Relaxed surfaces of CaMoO4 (I41/a)

Miller indices refer to the conventional cell with roughly a = 5.2 Å, c = 11.4 Å. A slab's termination, or an adsorbate's site, needn't be the most stable one. Unless it was free, the lattice is the bulk crystal's, which may come from another functional.

A (123) slab (12 Ca, 12 Mo and 48 O atoms), relaxed in r2SCAN:
72
Lattice="6.786 0 0 -2.0127 11.5121 0 0 0 28.6431" pbc="T T F"
O 1.999 3.413 7.562
O 5.061 3.17 8.409
Ca 5.518 5.489 8.84
O 3.299 5.385 9.048
O 0.381 1.46 9.116
Mo 2.196 3.995 9.141
O -0.297 7.6 9.327
O 4.529 0.5 9.629
Mo 5.564 1.989 9.592
O 0.583 4.581 9.712
Ca 2.194 0.507 10.192
O 2.808 2.693 10.259
O 2.848 7.757 10.438
O 0.931 9.786 10.668
Ca 3.269 10.065 10.777
Mo -0.033 8.29 10.914
O 5.106 6.051 11.065
O 5.561 2.836 11.181
O 0.033 0.303 11.525
Mo 3.459 6.547 11.549
O 5.212 8.933 11.532
O 2.487 5.065 11.768
Ca 0.12 4.725 12.055
O 0.653 7.163 12.119
O 2.868 0.56 12.413
Ca 3.5 2.979 12.54
O 1.074 2.607 12.905
Mo 0.042 1.175 13.078
O 3.493 7.343 13.148
O 3.003 10.369 13.064
O 4.868 4.757 13.44
Mo 1.413 10.926 13.648
O 5.233 1.678 13.677
O 0.416 9.465 13.755
Ca 4.831 9.144 14.125
O 0.681 0.013 14.266
O 0.815 4.994 14.377
Ca 1.438 7.375 14.518
O -0.933 7.054 14.888
O 3.049 3.329 14.966
Mo 4.856 5.594 14.995
O 3.413 0.25 15.203
O 2.776 9.176 15.495
Mo 1.454 3.832 15.565
O 3.267 6.15 15.579
O 0.422 2.4 15.738
Ca 4.782 2.029 16.103
O 5.413 4.447 16.23
O -1.169 9.357 16.524
Ca 1.376 0.282 16.588
O 3.782 11.454 16.875
O 1.463 4.704 17.118
O 1.057 7.587 17.111
Mo 2.81 9.973 17.094
O 2.721 2.171 17.462
O 1.164 10.469 17.578
Mo -0.484 8.229 17.729
Ca 3 6.454 17.866
O 5.339 6.733 17.975
O 3.421 8.762 18.205
O 5.474 2.314 18.384
Ca -0.698 4.5 18.451
O 0.913 0.426 18.931
O 3.753 4.507 19.014
Mo 2.718 3.018 19.051
O -0.22 8.919 19.316
Mo 6.085 1.012 19.502
O 1.115 3.547 19.527
O 2.971 11.134 19.595
Ca 0.751 11.03 19.803
O 3.221 1.837 20.235
O 6.283 1.595 21.081

A (213) slab (12 Ca, 12 Mo and 48 O atoms), relaxed in r2SCAN:
72
Lattice="6.786 0 0 2.0127 11.5121 0 0 0 28.0142" pbc="T T F"
O 3.446 2.084 7.611
O 7.861 10.399 7.9
O 3.808 11.244 7.993
O 6.486 1.67 8.414
Ca 5.651 9.967 8.462
Mo 2.208 11.504 8.677
Mo 3.664 1.883 9.277
O 3.794 8.891 9.511
O 4.252 0.226 9.699
O 4.636 3.302 9.851
Ca 6.946 3.414 9.893
O 6.158 5.735 9.968
O 2.074 2.096 10.072
O 1.994 6.77 10.055
O 6.611 8.621 10.177
Ca 3.805 5.355 10.533
O 2.292 11.27 10.472
Mo 7.171 7.013 10.706
Mo 3.737 8.829 11.25
O 1.667 4.544 11.509
O 4.418 7.236 11.704
Ca 7.145 10.624 11.695
O 4.745 10.18 11.833
O 6.675 2.53 12.042
O 2.113 8.948 11.989
Ca 1.701 0.876 12.177
O 4.089 1.388 12.155
O 4.503 4.309 12.468
O 7.1 6.892 12.488
Mo 5.09 2.67 12.838
Mo 1.678 4.426 13.286
O 6.45 0.229 13.411
O 2.327 2.827 13.69
Ca 5.116 6.26 13.832
O 2.683 5.77 13.867
O 6.701 9.66 13.952
O 6.871 4.577 14.062
O 4.103 8.467 14.147
Ca 1.67 7.977 14.183
O 4.459 11.409 14.324
O 5.109 2.495 14.603
Mo 5.108 9.81 14.728
Mo 6.47 0.054 15.177
O 6.472 7.345 15.526
O 2.283 9.928 15.546
Ca 3.072 1.849 15.837
O 0.684 1.337 15.859
O 4.884 0.195 15.972
O 4.673 5.289 16.025
O 2.041 4.057 16.182
Ca 6.427 3.612 16.319
O 2.368 7.001 16.31
O 5.119 9.693 16.506
Mo 3.049 5.407 16.765
Mo 6.401 7.224 17.308
O 4.494 2.966 17.542
Ca 2.981 8.881 17.481
O 6.961 5.616 17.837
O 2.7 0.629 17.943
O 4.792 7.467 17.959
O 7.414 8.502 18.046
Ca 6.626 10.823 18.121
O 2.15 10.935 18.163
O 0.521 2.499 18.316
O 2.992 5.346 18.503
Mo 1.11 0.841 18.737
Mo 4.578 2.733 19.337
O 5.073 1.055 19.6
Ca 1.135 4.269 19.552
O 2.978 2.993 20.022
O 5.711 3.838 20.114
O 1.327 0.641 20.403

A (213) slab (12 Ca, 12 Mo and 48 O atoms), relaxed in r2SCAN:
72
Lattice="6.786 0 0 2.0127 11.5121 0 0 0 30.0042" pbc="T T F"
O 3.339 1.744 7.648
Mo 3.632 1.707 9.317
O 3.556 9.088 9.559
O 4.57 0.272 9.709
O 4.646 3.189 9.694
Ca 6.971 3.395 10.03
O 6.166 5.616 10.005
O 1.992 6.743 10.04
O 1.998 1.838 10.136
O 6.572 8.53 10.313
Ca 3.839 5.333 10.432
Mo 7.171 6.944 10.713
Mo 3.715 8.876 11.226
O 1.703 4.473 11.49
O 4.367 7.223 11.628
Ca 6.965 10.509 11.616
O 4.677 10.286 11.824
O 2.097 9.119 11.979
O 6.679 2.444 12.062
O 4.08 1.365 12.179
Ca 1.766 0.929 12.372
O 4.535 4.256 12.4
O 7.172 6.812 12.511
Mo 5.09 2.633 12.861
Mo 1.689 4.437 13.276
O 6.424 0.214 13.472
O 2.352 2.849 13.714
Ca 5.122 6.268 13.714
O 2.705 5.768 13.849
O 6.872 4.535 14.038
O 6.68 9.668 13.96
Ca 1.713 8.037 14.132
O 4.107 8.476 14.114
O 4.473 11.423 14.407
O 5.074 2.498 14.627
Mo 5.103 9.799 14.761
Mo 6.457 0.044 15.243
O 6.485 7.345 15.378
O 2.313 9.932 15.597
O 0.667 1.367 15.89
Ca 3.06 1.806 15.872
O 4.879 0.175 16.045
O 4.687 5.308 15.966
O 2.068 4.075 16.155
Ca 6.437 3.575 16.291
O 2.421 6.994 16.291
O 5.135 9.629 16.532
Mo 3.084 5.406 16.728
Mo 6.47 7.21 17.143
O 4.387 3.031 17.493
O 7.025 5.587 17.604
Ca 3.008 8.914 17.632
O 7.48 8.478 17.825
O 4.881 7.399 17.942
O 2.676 0.724 18.025
O 2.109 11.069 18.18
O 7.192 2.62 18.376
Ca 6.607 10.847 18.388
O 3.07 5.37 18.514
Mo 1.059 0.967 18.779
Mo 4.389 2.899 19.291
Ca 0.934 4.51 19.573
O 4.987 1.313 19.691
O 2.775 8.005 19.868
O 2.781 3.1 19.964
O 5.393 4.227 20
Ca 4.589 6.448 19.975
O 6.913 6.654 20.31
O 6.99 9.571 20.295
O 1.217 0.755 20.445
Mo 7.927 8.136 20.688
O 1.434 8.099 22.357

A (110) slab (6 Ca, 6 Mo and 24 O atoms), relaxed in r2SCAN:
36
Lattice="6.786 0 0 -2.7607 6.1991 0 0 0 27.164" pbc="T T F"
O 3.084 5.477 7.642
O 5.297 1.793 8.601
Mo 5.103 0.064 8.952
Ca 0.211 3.322 9.114
O 0.626 5.614 9.139
O 2.541 3.34 9.443
O -1.542 3.885 10.437
O 3.365 5.986 10.426
Mo 3.649 3.132 10.778
Ca -1.041 6.185 10.858
O 3.727 1.381 11.106
O 0.845 2.245 11.175
O 3.031 3.883 12.271
O 0.297 4.821 12.289
Ca 5.113 0.002 12.618
Mo 0.306 3.08 12.653
O 5.49 2.428 13.022
O 0.714 0.26 13.057
O 3.309 0.671 14.142
O 1.298 2.839 14.107
Mo 1.706 0.02 14.511
Ca 3.685 3.098 14.546
O -1.045 4.478 14.875
O 3.007 5.416 14.893
O 1.168 0.855 15.989
O 5.072 1.718 16.058
Ca 0.293 3.114 16.306
Mo 2.389 6.166 16.386
O 2.673 3.313 16.738
O 0.794 5.413 16.727
O 3.497 5.958 17.721
O -1.374 3.684 18.025
Ca -0.959 5.976 18.05
Mo 3.695 3.036 18.212
O 3.502 1.307 18.563
O 2.954 3.822 19.522
